Relaxed structures from a DFT study of the N-terminated rock-salt TaN(111) / fcc Cu(111) junction

They can include metastable forms and reference structures, such as a clean host or a free molecule. Learned potentials proposed many of the starting structures, and made any amorphous part.

The stack (Cu65N36Ta36), relaxed in r2SCAN under constraints:
137
Lattice="9.2216 0 0 -4.6108 7.9861 0 0 0 32" pbc="T T F"
Ta 1.537 0.887 6.5
Ta 4.611 0.887 6.5
Ta 7.685 0.887 6.5
Ta 0 3.549 6.5
Ta 3.074 3.549 6.5
Ta 6.148 3.549 6.5
Ta -1.537 6.211 6.5
Ta 1.537 6.211 6.5
Ta 4.611 6.211 6.5
N 0 1.775 7.791
N 3.074 1.775 7.791
N 6.148 1.775 7.791
N -1.537 4.437 7.791
N 1.537 4.437 7.791
N 4.611 4.437 7.791
N -3.074 7.099 7.791
N 0 7.099 7.791
N 3.074 7.099 7.791
Ta 0 0 9.083
Ta 3.074 0 9.083
Ta 6.148 0 9.083
Ta -1.537 2.662 9.083
Ta 1.537 2.662 9.083
Ta 4.611 2.662 9.083
Ta -3.074 5.324 9.083
Ta 0 5.324 9.083
Ta 3.074 5.324 9.083
N 6.193 3.522 10.237
N 1.598 6.186 10.242
N 1.59 0.846 10.256
N 7.581 0.832 10.404
N 4.603 0.996 10.397
N 2.972 3.497 10.404
N -0.006 3.666 10.402
N -1.639 6.165 10.399
N 4.609 6.325 10.405
Ta 0.029 1.763 11.436
Ta 4.636 4.416 11.441
Ta 0.038 7.074 11.425
Ta 2.917 1.728 11.771
Ta 6.105 1.943 11.762
Ta -1.701 4.387 11.752
Ta 1.506 4.604 11.762
Ta 2.925 7.037 11.777
Ta -3.1 7.243 11.78
N 9.055 0.049 12.911
N 6.028 0.122 12.905
N -1.409 2.586 12.916
N 4.433 2.715 12.922
N 1.419 2.787 12.91
N 3.197 5.228 12.941
N -0.168 5.368 12.901
N 6.009 5.444 12.916
N -1.39 7.915 12.897
Ta 1.521 0.89 14.072
Ta 6.118 3.578 14.055
Ta 1.501 6.232 14.067
Ta 4.447 0.887 14.321
Ta 7.568 1.014 14.347
Ta -0.152 3.564 14.338
Ta 4.437 6.25 14.336
Ta -1.646 6.356 14.31
Ta 3.01 3.661 14.376
N -0.056 1.794 15.269
N 2.977 1.834 15.341
N 6.023 1.842 15.272
N -1.618 4.518 15.268
N 1.426 4.469 15.288
N -3.184 7.134 15.349
N 2.957 7.183 15.317
N 4.564 4.481 15.368
N -0.076 7.139 15.388
Cu 0.65 6.129 17.143
Cu 4.569 0.468 17.209
Cu 2.131 1.214 17.153
Cu -0.332 1.783 17.194
Cu 6.301 2.247 17.182
Cu 3.8 2.971 17.227
Cu 1.333 3.758 17.185
Cu -1.213 4.229 17.18
Cu 5.533 4.717 17.177
Cu -1.845 6.657 17.216
Cu -4.176 7.268 17.175
Cu 2.572 7.832 17.182
Cu 3.178 5.454 17.316
Cu 3.135 0.115 19.216
Cu 0.684 0.726 19.194
Cu 7.424 1.34 19.197
Cu 4.903 1.94 19.218
Cu 2.393 2.595 19.216
Cu -0.06 3.204 19.198
Cu 6.679 3.764 19.198
Cu 1.714 5.065 19.238
Cu -0.744 5.643 19.202
Cu -3.231 6.204 19.217
Cu 3.555 6.888 19.249
Cu 1.057 7.499 19.21
Cu 4.204 4.386 19.268
Cu 8.471 0.325 21.271
Cu 5.987 0.934 21.263
Cu 3.492 1.547 21.264
Cu 1.01 2.157 21.263
Cu -1.464 2.772 21.263
Cu 5.28 3.379 21.275
Cu 2.781 4.002 21.278
Cu 0.304 4.616 21.268
Cu -2.168 5.222 21.262
Cu 4.57 5.842 21.28
Cu 2.086 6.467 21.274
Cu -0.397 7.076 21.256
Cu -2.885 7.682 21.261
Cu 4.56 0.516 23.306
Cu 2.078 1.13 23.306
Cu -0.405 1.744 23.306
Cu 6.334 2.359 23.306
Cu 3.851 2.973 23.306
Cu 1.368 3.587 23.306
Cu -1.114 4.202 23.306
Cu 5.624 4.816 23.306
Cu 3.142 5.43 23.306
Cu 0.659 6.045 23.306
Cu -1.824 6.659 23.306
Cu 4.915 7.273 23.306
Cu 2.432 7.888 23.306
Cu 3.142 0.106 25.353
Cu 0.659 0.721 25.353
Cu 7.398 1.335 25.353
Cu 4.915 1.949 25.353
Cu 2.432 2.564 25.353
Cu -0.05 3.178 25.353
Cu 6.688 3.792 25.353
Cu 4.206 4.407 25.353
Cu 1.723 5.021 25.353
Cu -0.76 5.635 25.353
Cu -3.242 6.249 25.353
Cu 3.496 6.864 25.353
Cu 1.014 7.478 25.353

The stack (Cu65N36Ta36), relaxed in r2SCAN under constraints:
137
Lattice="9.2216 0 0 -4.6108 7.9861 0 0 0 32" pbc="T T F"
Ta 1.537 0.887 6.5
Ta 4.611 0.887 6.5
Ta 7.685 0.887 6.5
Ta 0 3.549 6.5
Ta 3.074 3.549 6.5
Ta 6.148 3.549 6.5
Ta -1.537 6.211 6.5
Ta 1.537 6.211 6.5
Ta 4.611 6.211 6.5
N 0 1.775 7.791
N 3.074 1.775 7.791
N 6.148 1.775 7.791
N -1.537 4.437 7.791
N 1.537 4.437 7.791
N 4.611 4.437 7.791
N -3.074 7.099 7.791
N 0 7.099 7.791
N 3.074 7.099 7.791
Ta 0 0 9.083
Ta 3.074 0 9.083
Ta 6.148 0 9.083
Ta -1.537 2.662 9.083
Ta 1.537 2.662 9.083
Ta 4.611 2.662 9.083
Ta -3.074 5.324 9.083
Ta 0 5.324 9.083
Ta 3.074 5.324 9.083
N 1.487 0.844 10.246
N 6.095 3.518 10.247
N 1.485 6.176 10.241
N 4.705 0.845 10.4
N 7.692 1.008 10.403
N 0.097 3.497 10.4
N 3.086 3.66 10.399
N 4.712 6.159 10.409
N -1.54 6.331 10.401
Ta 3.03 1.758 11.443
Ta -1.565 4.424 11.434
Ta 3.035 7.091 11.427
Ta 0.17 1.732 11.765
Ta 6.183 1.936 11.774
Ta 4.762 4.38 11.767
Ta 1.57 4.59 11.757
Ta 0.155 7.052 11.753
Ta -3.053 7.262 11.785
N 3.238 0.048 12.916
N 6.275 0.133 12.91
N 4.476 2.584 12.919
N -1.373 2.709 12.913
N 1.664 2.783 12.923
N -0.137 5.247 12.913
N -2.937 5.438 12.907
N 3.248 5.377 12.893
N 4.464 7.937 12.915
Ta 1.572 6.227 14.035
Ta 1.561 0.901 14.09
Ta 6.166 3.572 14.085
Ta 4.712 1.037 14.335
Ta 3.241 3.583 14.329
Ta 0.072 3.672 14.337
Ta -1.367 6.244 14.342
Ta 4.739 6.337 14.297
Ta 7.841 0.88 14.363
N 6.27 1.827 15.326
N 0.075 1.853 15.347
N -1.488 4.483 15.341
N 1.635 4.491 15.252
N 4.701 4.518 15.348
N -2.952 7.135 15.347
N 3.135 7.1 15.286
N 0.122 7.179 15.253
N 3.153 1.834 15.378
Cu 0.105 0.538 17.234
Cu 6.791 1.153 17.182
Cu 4.32 1.616 17.201
Cu 2.002 2.235 17.185
Cu -0.466 2.886 17.19
Cu 6.164 3.52 17.168
Cu 3.77 4.17 17.182
Cu 1.312 4.722 17.177
Cu -1.294 5.245 17.19
Cu 5.406 6.007 17.197
Cu 2.949 6.707 17.192
Cu 0.412 7.162 17.184
Cu -2.102 7.705 17.175
Cu 7.912 0.074 19.219
Cu 5.444 0.632 19.203
Cu 2.965 1.209 19.224
Cu 0.522 1.901 19.237
Cu 7.25 2.522 19.202
Cu 4.752 3.082 19.202
Cu 2.294 3.706 19.2
Cu -0.189 4.345 19.203
Cu -2.731 4.955 19.208
Cu 4.002 5.58 19.211
Cu 1.545 6.181 19.192
Cu -0.956 6.765 19.198
Cu -3.456 7.412 19.229
Cu 4.035 0.234 21.261
Cu 1.546 0.855 21.273
Cu 8.287 1.479 21.263
Cu 5.81 2.083 21.254
Cu 3.325 2.692 21.256
Cu 0.843 3.323 21.265
Cu -1.645 3.937 21.254
Cu 5.088 4.539 21.254
Cu 2.604 5.154 21.259
Cu 0.128 5.774 21.259
Cu -2.361 6.386 21.26
Cu 4.373 7 21.266
Cu 1.899 7.611 21.261
Cu 0.124 0.446 23.298
Cu 6.862 1.061 23.298
Cu 4.38 1.675 23.298
Cu 1.897 2.289 23.298
Cu -0.586 2.904 23.298
Cu 6.153 3.518 23.298
Cu 3.67 4.132 23.298
Cu 1.188 4.747 23.298
Cu -1.295 5.361 23.298
Cu 5.444 5.975 23.298
Cu 2.961 6.59 23.298
Cu 0.478 7.204 23.298
Cu -2.005 7.818 23.298
Cu 7.926 0.037 25.346
Cu 5.444 0.651 25.346
Cu 2.961 1.265 25.346
Cu 0.478 1.88 25.346
Cu 7.217 2.494 25.346
Cu 4.734 3.108 25.346
Cu 2.252 3.723 25.346
Cu -0.231 4.337 25.346
Cu -2.714 4.951 25.346
Cu 4.025 5.566 25.346
Cu 1.542 6.18 25.346
Cu -0.94 6.794 25.346
Cu -3.423 7.409 25.346

The stack (Cu65N36Ta36), relaxed in r2SCAN under constraints:
137
Lattice="9.2216 0 0 -4.6108 7.9861 0 0 0 32" pbc="T T F"
Ta 1.537 0.887 6.5
Ta 4.611 0.887 6.5
Ta 7.685 0.887 6.5
Ta 0 3.549 6.5
Ta 3.074 3.549 6.5
Ta 6.148 3.549 6.5
Ta -1.537 6.211 6.5
Ta 1.537 6.211 6.5
Ta 4.611 6.211 6.5
N 0 1.775 7.791
N 3.074 1.775 7.791
N 6.148 1.775 7.791
N -1.537 4.437 7.791
N 1.537 4.437 7.791
N 4.611 4.437 7.791
N -3.074 7.099 7.791
N 0 7.099 7.791
N 3.074 7.099 7.791
Ta 0 0 9.083
Ta 3.074 0 9.083
Ta 6.148 0 9.083
Ta -1.537 2.662 9.083
Ta 1.537 2.662 9.083
Ta 4.611 2.662 9.083
Ta -3.074 5.324 9.083
Ta 0 5.324 9.083
Ta 3.074 5.324 9.083
N 7.739 0.853 10.239
N -1.503 6.163 10.241
N 3.121 3.496 10.258
N 4.518 0.852 10.398
N 1.53 1.014 10.398
N -0.091 3.506 10.404
N 6.144 3.67 10.4
N 4.528 6.165 10.403
N 1.536 6.34 10.401
Ta 6.193 1.762 11.427
Ta 1.58 4.448 11.442
Ta -3.032 7.106 11.447
Ta -0.171 7.061 11.731
Ta -0.151 1.729 11.76
Ta 3.045 1.91 11.791
Ta 4.449 4.394 11.756
Ta -1.557 4.598 11.782
Ta 3.066 7.269 11.772
N 5.993 0.037 12.893
N 2.934 0.115 12.937
N 4.764 2.608 12.89
N 1.376 2.695 12.913
N 7.548 2.781 12.906
N 0.164 5.31 12.922
N 5.986 5.378 12.901
N 2.951 5.462 12.917
N -4.451 7.94 12.952
Ta 7.66 0.925 14.063
Ta 3.059 3.561 14.055
Ta -1.564 6.224 14.07
Ta 4.515 1.037 14.286
Ta 6.005 3.557 14.329
Ta -0.122 3.679 14.271
Ta 4.547 6.308 14.307
Ta 1.374 0.908 14.422
Ta 1.415 6.221 14.41
N 2.985 1.83 15.339
N 1.476 4.447 15.267
N -1.649 4.492 15.311
N 4.518 4.494 15.306
N 2.994 7.149 15.259
N -0.082 7.189 15.256
N 6.084 1.815 15.363
N -0.11 1.867 15.35
N -3.127 7.119 15.396
Cu 6.803 1.115 17.156
Cu 4.386 1.626 17.219
Cu 2.052 2.234 17.167
Cu -0.491 2.831 17.169
Cu 3.788 4.183 17.162
Cu 1.287 4.693 17.186
Cu -1.321 5.209 17.168
Cu 5.43 6.027 17.193
Cu 2.938 6.702 17.179
Cu 0.38 7.128 17.173
Cu -2.063 7.719 17.201
Cu 0.131 0.508 17.25
Cu 6.173 3.486 17.262
Cu 4.013 0.208 19.21
Cu 1.57 0.843 19.234
Cu 8.26 1.444 19.224
Cu 5.791 2.062 19.246
Cu 3.353 2.721 19.209
Cu 0.88 3.274 19.189
Cu -1.601 3.872 19.229
Cu 5.125 4.549 19.229
Cu 2.643 5.165 19.183
Cu 0.144 5.719 19.179
Cu -2.323 6.331 19.219
Cu 4.387 6.998 19.219
Cu 1.871 7.605 19.187
Cu 1.562 6.156 21.248
Cu 7.937 0.009 21.263
Cu 5.456 0.622 21.266
Cu 2.985 1.251 21.264
Cu 0.495 1.856 21.26
Cu 7.236 2.466 21.275
Cu 4.754 3.093 21.273
Cu 2.274 3.708 21.255
Cu -0.198 4.31 21.259
Cu -2.682 4.923 21.27
Cu 4.046 5.547 21.264
Cu -0.913 6.764 21.259
Cu -3.398 7.382 21.261
Cu 0.15 0.423 23.301
Cu 6.889 1.037 23.301
Cu 4.407 1.652 23.301
Cu 1.924 2.266 23.301
Cu -0.559 2.88 23.301
Cu 6.18 3.495 23.301
Cu 3.697 4.109 23.301
Cu 1.215 4.723 23.301
Cu -1.268 5.338 23.301
Cu 5.471 5.952 23.301
Cu 2.988 6.566 23.301
Cu 0.505 7.181 23.301
Cu -1.978 7.795 23.301
Cu 4.052 0.218 25.349
Cu 1.569 0.833 25.349
Cu 8.308 1.447 25.349
Cu 5.825 2.061 25.349
Cu 3.343 2.676 25.349
Cu 0.86 3.29 25.349
Cu -1.623 3.904 25.349
Cu 5.116 4.519 25.349
Cu 2.633 5.133 25.349
Cu 0.15 5.747 25.349
Cu -2.332 6.361 25.349
Cu 4.407 6.976 25.349
Cu 1.924 7.59 25.349

The stack (Cu64N36Ta36), relaxed in r2SCAN under constraints:
136
Lattice="9.2216 0 0 -4.6108 7.9861 0 0 0 32" pbc="T T F"
Ta 1.537 0.887 6.5
Ta 4.611 0.887 6.5
Ta 7.685 0.887 6.5
Ta 0 3.549 6.5
Ta 3.074 3.549 6.5
Ta 6.148 3.549 6.5
Ta -1.537 6.211 6.5
Ta 1.537 6.211 6.5
Ta 4.611 6.211 6.5
N 0 1.775 7.791
N 3.074 1.775 7.791
N 6.148 1.775 7.791
N -1.537 4.437 7.791
N 1.537 4.437 7.791
N 4.611 4.437 7.791
N -3.074 7.099 7.791
N 0 7.099 7.791
N 3.074 7.099 7.791
Ta 0 0 9.083
Ta 3.074 0 9.083
Ta 6.148 0 9.083
Ta -1.537 2.662 9.083
Ta 1.537 2.662 9.083
Ta 4.611 2.662 9.083
Ta -3.074 5.324 9.083
Ta 0 5.324 9.083
Ta 3.074 5.324 9.083
N 7.644 0.811 10.262
N 3.04 3.473 10.269
N -1.57 6.127 10.268
N 1.593 0.88 10.39
N 4.616 1.03 10.399
N 6.204 3.533 10.393
N 0.009 3.684 10.398
N 1.588 6.188 10.395
N 4.617 6.353 10.399
Ta -0.077 1.803 11.454
Ta 4.547 4.481 11.464
Ta -0.07 7.143 11.458
Ta 6.303 1.77 11.72
Ta 1.701 4.425 11.729
Ta -2.907 7.104 11.714
Ta 3.061 1.897 11.817
Ta -1.546 4.553 11.812
Ta 3.051 7.221 11.802
N 0.119 0.031 12.886
N 5.948 0.04 12.945
N 1.335 2.689 12.923
N 4.738 2.696 12.892
N -1.375 2.773 12.945
N 0.13 5.36 12.882
N 5.956 5.386 12.936
N 3.233 0.116 12.969
N 3.24 5.435 12.958
Ta 7.692 0.93 14.049
Ta 3.073 3.563 14.067
Ta -1.516 6.232 14.052
Ta 1.596 0.998 14.2
Ta 6.241 3.662 14.183
Ta 1.615 6.303 14.187
Ta 4.709 0.878 14.502
Ta 0.104 3.551 14.461
Ta 4.693 6.205 14.516
N -2.979 7.171 15.242
N 3.111 1.829 15.33
N 6.231 1.867 15.321
N 4.65 4.412 15.282
N -1.481 4.485 15.314
N 1.606 4.513 15.315
N 3.117 7.183 15.255
N 0.041 1.804 15.368
N 0.062 7.091 15.379
Cu 7.492 1.652 17.06
Cu 2.676 2.958 17.092
Cu -2.22 4.21 17.139
Cu 1.785 5.251 17.141
Cu -0.684 6.12 17.076
Cu 3.238 0.624 17.175
Cu 0.695 1.261 17.153
Cu 5.178 2.318 17.165
Cu 4.455 4.779 17.175
Cu -3.148 6.778 17.154
Cu 3.541 7.178 17.16
Cu 1.063 7.779 17.186
Cu 8.585 0.695 19.137
Cu 1.177 2.605 19.134
Cu -1.304 3.124 19.128
Cu 2.94 4.398 19.14
Cu 0.384 5.011 19.129
Cu -2.056 5.644 19.13
Cu 1.829 0.159 19.161
Cu 6.14 1.275 19.162
Cu 3.672 1.982 19.172
Cu 5.475 3.774 19.16
Cu 4.696 6.242 19.17
Cu 2.177 6.797 19.162
Cu -0.327 7.475 19.175
Cu 7.184 0.288 21.206
Cu 4.697 0.92 21.201
Cu 2.22 1.547 21.209
Cu -0.259 2.144 21.185
Cu 6.478 2.747 21.206
Cu 3.997 3.39 21.206
Cu 1.5 4.004 21.188
Cu -0.992 4.598 21.185
Cu 5.761 5.217 21.208
Cu 3.275 5.832 21.21
Cu 0.778 6.448 21.208
Cu -1.709 7.064 21.206
Cu -4.173 7.678 21.208
Cu 3.273 0.507 23.239
Cu 0.79 1.121 23.239
Cu 7.529 1.735 23.239
Cu 5.047 2.35 23.239
Cu 2.564 2.964 23.239
Cu 0.081 3.578 23.239
Cu -2.402 4.193 23.239
Cu 4.337 4.807 23.239
Cu 1.855 5.421 23.239
Cu -0.628 6.036 23.239
Cu -3.111 6.65 23.239
Cu 3.628 7.264 23.239
Cu 1.145 7.878 23.239
Cu 1.855 0.097 25.287
Cu 8.593 0.711 25.287
Cu 6.111 1.326 25.287
Cu 3.628 1.94 25.287
Cu 1.145 2.554 25.287
Cu -1.338 3.169 25.287
Cu 5.401 3.783 25.287
Cu 2.919 4.397 25.287
Cu 0.436 5.012 25.287
Cu -2.047 5.626 25.287
Cu 4.692 6.24 25.287
Cu 2.209 6.855 25.287
Cu -0.274 7.469 25.287

The stack (Cu65N36Ta36), relaxed in r2SCAN under constraints:
137
Lattice="9.2216 0 0 -4.6108 7.9861 0 0 0 32" pbc="T T F"
Ta 1.537 0.887 6.5
Ta 4.611 0.887 6.5
Ta 7.685 0.887 6.5
Ta 0 3.549 6.5
Ta 3.074 3.549 6.5
Ta 6.148 3.549 6.5
Ta -1.537 6.211 6.5
Ta 1.537 6.211 6.5
Ta 4.611 6.211 6.5
N 0 1.775 7.791
N 3.074 1.775 7.791
N 6.148 1.775 7.791
N -1.537 4.437 7.791
N 1.537 4.437 7.791
N 4.611 4.437 7.791
N -3.074 7.099 7.791
N 0 7.099 7.791
N 3.074 7.099 7.791
Ta 0 0 9.083
Ta 3.074 0 9.083
Ta 6.148 0 9.083
Ta -1.537 2.662 9.083
Ta 1.537 2.662 9.083
Ta 4.611 2.662 9.083
Ta -3.074 5.324 9.083
Ta 0 5.324 9.083
Ta 3.074 5.324 9.083
N 3.033 3.51 10.239
N -1.587 6.164 10.243
N 7.629 0.851 10.255
N 1.633 0.841 10.403
N 4.619 1.005 10.399
N 6.239 3.498 10.408
N 0.001 3.674 10.402
N 1.629 6.172 10.398
N 4.615 6.334 10.401
Ta -0.034 1.77 11.437
Ta 4.572 4.44 11.442
Ta -0.049 7.086 11.428
Ta 1.708 4.398 11.747
Ta 6.294 1.726 11.768
Ta 3.102 1.937 11.765
Ta -1.525 4.595 11.785
Ta -2.913 7.051 11.753
Ta 3.105 7.253 11.781
N 0.16 0.039 12.907
N 3.201 0.124 12.906
N 1.388 2.623 12.916
N 4.781 2.719 12.904
N -1.404 2.781 12.915
N 5.991 5.288 12.94
N 0.16 5.363 12.903
N 3.21 5.454 12.932
N 1.393 7.908 12.898
Ta 7.69 0.903 14.078
Ta 3.112 3.561 14.053
Ta -1.508 6.241 14.066
Ta 4.784 0.912 14.32
Ta 1.632 1.017 14.3
Ta 6.264 3.674 14.303
Ta 1.616 6.355 14.311
Ta 0.155 3.579 14.382
Ta 4.742 6.21 14.404
N 0.044 1.805 15.274
N 3.177 1.807 15.273
N -1.419 4.503 15.303
N 1.656 4.512 15.262
N -2.99 7.189 15.304
N 3.168 7.153 15.348
N 6.228 1.858 15.354
N 4.676 4.449 15.362
N 0.069 7.149 15.389
Cu 7.582 0.301 17.147
Cu -1.279 7.075 17.132
Cu 5.064 0.999 17.22
Cu 2.66 1.654 17.175
Cu 0.103 2.127 17.19
Cu 6.762 2.714 17.17
Cu 4.302 3.569 17.169
Cu 1.786 4.13 17.181
Cu -0.745 4.566 17.18
Cu 3.628 5.967 17.215
Cu 1.083 6.532 17.194
Cu -3.657 7.685 17.181
Cu 6.094 5.242 17.304
Cu 3.633 0.544 19.204
Cu 1.18 1.18 19.196
Cu 7.881 1.781 19.195
Cu 5.359 2.427 19.218
Cu 2.904 3.046 19.194
Cu 0.43 3.618 19.195
Cu -2.059 4.201 19.242
Cu 2.204 5.502 19.212
Cu -0.277 6.05 19.208
Cu -2.716 6.696 19.237
Cu 4.031 7.353 19.217
Cu 1.518 7.941 19.217
Cu 4.665 4.887 19.26
Cu 7.537 0.356 21.267
Cu 5.05 0.967 21.265
Cu 2.572 1.587 21.263
Cu 0.087 2.193 21.26
Cu 6.819 2.797 21.272
Cu 4.331 3.427 21.276
Cu 1.855 4.044 21.264
Cu -0.624 4.646 21.272
Cu 6.117 5.266 21.279
Cu 3.624 5.897 21.276
Cu 1.145 6.501 21.267
Cu -1.324 7.11 21.271
Cu -3.805 7.73 21.272
Cu 2.216 0.151 23.307
Cu -0.266 0.765 23.307
Cu 6.472 1.38 23.307
Cu 3.99 1.994 23.307
Cu 1.507 2.608 23.307
Cu -0.976 3.223 23.307
Cu 5.763 3.837 23.307
Cu 3.28 4.451 23.307
Cu 0.798 5.066 23.307
Cu -1.685 5.68 23.307
Cu 5.054 6.294 23.307
Cu 2.571 6.909 23.307
Cu 0.088 7.523 23.307
Cu 3.635 0.561 25.354
Cu 1.152 1.175 25.354
Cu 7.891 1.789 25.354
Cu 5.408 2.404 25.354
Cu 2.926 3.018 25.354
Cu 0.443 3.632 25.354
Cu -2.04 4.247 25.354
Cu 4.699 4.861 25.354
Cu 2.216 5.475 25.354
Cu -0.266 6.089 25.354
Cu -2.749 6.704 25.354
Cu 3.99 7.318 25.354
Cu 1.507 7.932 25.354

The stack (Cu61N36Ta36), relaxed in r2SCAN under constraints:
133
Lattice="9.2216 0 0 -4.6108 7.9861 0 0 0 32" pbc="T T F"
Ta 1.537 0.887 6.5
Ta 4.611 0.887 6.5
Ta 7.685 0.887 6.5
Ta 0 3.549 6.5
Ta 3.074 3.549 6.5
Ta 6.148 3.549 6.5
Ta -1.537 6.211 6.5
Ta 1.537 6.211 6.5
Ta 4.611 6.211 6.5
N 0 1.775 7.791
N 3.074 1.775 7.791
N 6.148 1.775 7.791
N -1.537 4.437 7.791
N 1.537 4.437 7.791
N 4.611 4.437 7.791
N -3.074 7.099 7.791
N 0 7.099 7.791
N 3.074 7.099 7.791
Ta 0 0 9.083
Ta 3.074 0 9.083
Ta 6.148 0 9.083
Ta -1.537 2.662 9.083
Ta 1.537 2.662 9.083
Ta 4.611 2.662 9.083
Ta -3.074 5.324 9.083
Ta 0 5.324 9.083
Ta 3.074 5.324 9.083
N -1.506 6.175 10.245
N 7.725 0.84 10.251
N 3.105 3.501 10.251
N 4.526 0.837 10.396
N 1.547 1.013 10.388
N -0.077 3.49 10.396
N 6.156 3.68 10.393
N 4.536 6.159 10.395
N 1.552 6.344 10.394
Ta 6.188 1.782 11.431
Ta 1.571 4.455 11.45
Ta -3.035 7.113 11.457
Ta -0.135 1.7 11.748
Ta 4.461 4.375 11.737
Ta -0.142 7.037 11.742
Ta 3.072 1.913 11.783
Ta -1.518 4.591 11.765
Ta 3.096 7.242 11.786
N 6.012 0.015 12.89
N 2.953 0.118 12.932
N 4.794 2.616 12.929
N 1.4 2.675 12.904
N 7.579 2.776 12.898
N 6.014 5.343 12.881
N 2.96 5.445 12.924
N 0.199 5.291 12.965
N -4.397 7.965 12.978
Ta 7.68 0.891 14.035
Ta 3.076 3.558 14.039
Ta -1.539 6.215 14.036
Ta 4.537 0.99 14.286
Ta -0.048 3.621 14.285
Ta 4.569 6.311 14.284
Ta 6.057 3.542 14.39
Ta 1.45 0.88 14.503
Ta 1.449 6.201 14.467
N 4.557 4.501 15.248
N -0.081 1.819 15.313
N 3.023 1.834 15.317
N 6.111 1.775 15.28
N 1.502 4.416 15.307
N -1.586 4.463 15.25
N 3.038 7.14 15.27
N -0.076 7.168 15.262
N -3.094 7.099 15.355
Cu -0.781 1.623 17.128
Cu 3.179 2.543 17.132
Cu -1.709 4.165 17.149
Cu 4.859 4.522 17.147
Cu -2.563 6.592 17.147
Cu 5.886 2.018 17.165
Cu 1.485 4.742 17.179
Cu 2.767 7.025 17.159
Cu 0.17 7.065 17.158
Cu 5.37 0.638 19.093
Cu 2.91 1.235 19.138
Cu 0.495 1.975 19.142
Cu 7.218 2.601 19.11
Cu 4.685 3.092 19.101
Cu -0.221 4.408 19.076
Cu -2.849 5.032 19.109
Cu 3.905 5.682 19.068
Cu 1.474 6.244 19.126
Cu -3.549 7.503 19.146
Cu 7.886 0.201 19.151
Cu 2.273 3.721 19.159
Cu -1.085 6.802 19.156
Cu 0.065 0.524 21.189
Cu 6.787 1.134 21.175
Cu 4.331 1.719 21.172
Cu 1.868 2.337 21.188
Cu -0.631 2.969 21.171
Cu 6.097 3.571 21.163
Cu 3.643 4.2 21.172
Cu 1.15 4.795 21.168
Cu -1.355 5.385 21.174
Cu 5.372 6.03 21.171
Cu 2.902 6.666 21.167
Cu 0.407 7.247 21.175
Cu -2.073 7.856 21.188
Cu 3.977 0.301 23.211
Cu 1.494 0.915 23.211
Cu 8.233 1.53 23.211
Cu 5.75 2.144 23.211
Cu 3.268 2.758 23.211
Cu 0.785 3.373 23.211
Cu -1.698 3.987 23.211
Cu 5.041 4.601 23.211
Cu 2.558 5.215 23.211
Cu 0.076 5.83 23.211
Cu -2.407 6.444 23.211
Cu 4.332 7.058 23.211
Cu 1.849 7.673 23.211
Cu 7.878 0.096 25.258
Cu 5.396 0.71 25.258
Cu 2.913 1.325 25.258
Cu 0.43 1.939 25.258
Cu 7.169 2.553 25.258
Cu 4.686 3.168 25.258
Cu 2.204 3.782 25.258
Cu -0.279 4.396 25.258
Cu -2.762 5.011 25.258
Cu 3.977 5.625 25.258
Cu 1.494 6.239 25.258
Cu -0.988 6.854 25.258
Cu -3.471 7.468 25.258
